Relaxed crystal structures

NaBaB5O9 (P21/c), relaxed in r2SCAN:
{"group": "P2_1/c", "cell": {"a": 6.591, "b": 13.958, "c": 8.419, "beta": 105.06}, "sites": [["Na", "4e", 0.042, 0.0813, 0.3582], ["Ba", "4e", 0.4151, 0.7152, 0.4422], ["B", "4e", 0.0355, 0.1507, 0.8473], ["B", "4e", 0.0709, 0.2487, 0.608], ["B", "4e", 0.3092, 0.5554, 0.7541], ["B", "4e", 0.317, 0.1128, 0.7116], ["B", "4e", 0.3979, 0.5561, 0.1485], ["O", "4e", -0.0035, 0.1758, 0.0066], ["O", "4e", 0.02, 0.7358, 0.7645], ["O", "4e", 0.1003, 0.5682, 0.7214], ["O", "4e", 0.2266, 0.1886, 0.5863], ["O", "4e", 0.2519, 0.1257, 0.8604], ["O", "4e", 0.2593, 0.0199, 0.6335], ["O", "4e", 0.3307, 0.6458, 0.1264], ["O", "4e", 0.3845, 0.036, 0.3009], ["O", "4e", 0.4489, 0.6271, 0.746]]}

BaB4O7 (Pnma), relaxed in r2SCAN:
{"group": "Pnma", "cell": {"a": 9.014, "b": 10.997, "c": 4.306}, "sites": [["Ba", "4c", 0.3527, 0.25, 0.2702], ["B", "8d", 0.0894, 0.1263, 0.7938], ["B", "8d", 0.3422, 0.0005, 0.7784], ["O", "4c", 0.1334, 0.25, 0.7139], ["O", "8d", 0.4365, 0.1044, 0.7959], ["O", "8d", 0.1089, 0.1059, 0.1252], ["O", "8d", 0.3044, -0.038, 0.1223]]}

BaB4O7 (Pmn21), relaxed in r2SCAN:
{"group": "Pmn2_1", "cell": {"a": 10.951, "b": 4.52, "c": 4.302}, "sites": [["Ba", "2a", 0, 0.2802, 0.91], ["B", "4b", 0.3768, 0.1752, 0.9412], ["B", "4b", 0.2481, 0.6781, 0.9126], ["O", "2a", 0, 0.7469, 0.3403], ["O", "4b", 0.3519, 0.8656, 0.8757], ["O", "4b", 0.3622, 0.2346, 0.2696], ["O", "4b", 0.2174, 0.6235, 0.2659]]}

B2O3 (Cmc21), relaxed in PBE0:
{"group": "Cmc2_1", "cell": {"a": 7.798, "b": 4.619, "c": 4.126}, "sites": [["B", "8b", 0.1656, 0.1579, 0.4335], ["O", "4a", 0, 0.2418, 0.4988], ["O", "8b", 0.2894, 0.3704, 0.5837]]}

B2O3 (P3121), relaxed in PBE0:
{"group": "P3_121", "cell": {"a": 4.36, "c": 8.657}, "sites": [["B", "6c", 0.4021, 0.221, 0.2241], ["O", "6c", 0.5921, 0.1281, 0.1291], ["O", "3a", 0.1747, 0, "1/3"]]}

B2O3 (P63/m), relaxed in r2SCAN:
{"group": "P6_3/m", "cell": {"a": 6.635, "c": 6.074}, "sites": [["B", "6h", 0.2351, 0.0709, 0.25], ["B", "2d", "2/3", "1/3", 0.25], ["O", "6h", 0.7671, 0.9302, 0.25], ["O", "6h", 0.461, 0.1275, 0.25]]}

BaB2O4 (R-3c), relaxed in r2SCAN:
{"group": "R-3c", "cell": {"a": 7.247, "c": 39.43}, "sites": [["Ba", "6a", 0, 0, 0.25], ["Ba", "12c", 0, 0, 0.3494], ["B", "36f", 0.2115, 0.0346, 0.0379], ["O", "36f", 0.4061, 0.0628, 0.0359], ["O", "36f", 0.795, 0.9668, 0.0388]]}

Ba3(BO3)2 (R-3c), relaxed in r2SCAN:
{"group": "R-3c", "cell": {"a": 9.518, "c": 13.513}, "sites": [["Ba", "18e", 0.3488, 0, 0.25], ["B", "12c", 0, 0, 0.114], ["O", "36f", 0.1491, 0.006, 0.1136]]}

BaB2O4 (Pbcn), relaxed in r2SCAN:
{"group": "Pbcn", "cell": {"a": 12.5, "b": 4.415, "c": 7.156}, "sites": [["Ba", "4c", 0, 0.2601, 0.25], ["B", "8d", 0.1964, 0.8295, 0.1183], ["O", "8d", 0.0962, 0.7403, 0.0898], ["O", "8d", 0.2144, 0.1439, 0.1372]]}
